Relaxed surfaces of InV2O5 (Cmcm)

Miller indices refer to the conventional cell with roughly a = 3.9 Å, b = 10.1 Å, c = 10.5 Å. A slab's termination, or an adsorbate's site, needn't be the most stable one. Unless it was free, the lattice is the bulk crystal's, which may come from another functional.

A (130) slab (10 In, 50 O and 20 V atoms, net moment 30 μB), relaxed in r2SCAN with the first 30 atoms held:
80
Lattice="7.4107 0 0 0 10.5994 0 0 0 26.6125" pbc="T T F"
V 3.138 0.614 11.103
V 3.138 4.686 11.103
O 0.742 7.95 11.185
O 3.721 6.434 11.742
O 3.721 9.465 11.742
O 1.443 0.617 11.954
O 1.443 4.683 11.954
O 6.607 5.916 12.199
O 6.607 9.983 12.199
O 4.33 1.134 12.411
O 4.33 4.166 12.411
O 7.308 2.65 12.968
V 4.913 5.913 13.05
In 0.062 7.95 13.148
V 4.913 9.986 13.05
In 5.29 2.65 13.464
V 0.439 0.614 13.562
V 0.439 4.686 13.562
O 5.454 7.95 13.644
O 1.022 6.434 14.202
O 1.022 9.465 14.202
O 6.155 0.617 14.413
O 6.155 4.683 14.413
O 3.908 5.916 14.659
O 3.908 9.983 14.659
O 1.631 1.134 14.87
O 1.631 4.166 14.87
O 4.609 2.65 15.428
V 2.214 5.913 15.51
V 2.214 9.986 15.51
O 2.469 0.859 7.443
O 2.469 4.441 7.443
O 4.902 5.966 7.45
O 4.902 9.933 7.45
O 5.316 2.65 8.131
In 5.517 7.95 8.242
In 3.216 2.65 8.34
V 3.195 5.761 8.252
V 3.195 10.138 8.252
V 5.836 0.715 8.565
V 5.836 4.585 8.565
O 3.421 7.95 8.597
O 6.58 6.424 9.216
O 6.58 9.475 9.216
O 4.166 0.523 9.499
O 4.166 4.777 9.499
O 1.967 5.967 9.781
O 1.967 9.932 9.781
O 7.116 1.108 9.899
O 7.116 4.192 9.899
O 2.607 2.65 10.352
V 0.235 5.903 10.588
In 2.756 7.95 10.643
V 0.235 9.996 10.588
In 0.605 2.65 10.998
In 4.747 7.95 15.615
V 5.117 0.603 16.024
In 2.596 2.65 15.969
V 5.117 4.696 16.024
O 2.745 7.95 16.26
O 5.646 6.407 16.714
O 5.646 9.492 16.714
O 3.384 0.667 16.831
O 3.384 4.632 16.831
O 1.186 5.822 17.113
O 1.186 10.077 17.113
O 6.182 1.124 17.396
O 6.182 4.175 17.396
O 1.931 2.65 18.016
V 6.926 6.014 18.048
V 6.926 9.885 18.048
In 2.135 7.95 18.272
V 2.157 0.461 18.36
In 7.246 2.65 18.37
V 2.157 4.839 18.36
O 0.035 7.95 18.481
O 0.449 0.667 19.162
O 0.449 4.633 19.162
O 2.882 6.158 19.17
O 2.882 9.741 19.17
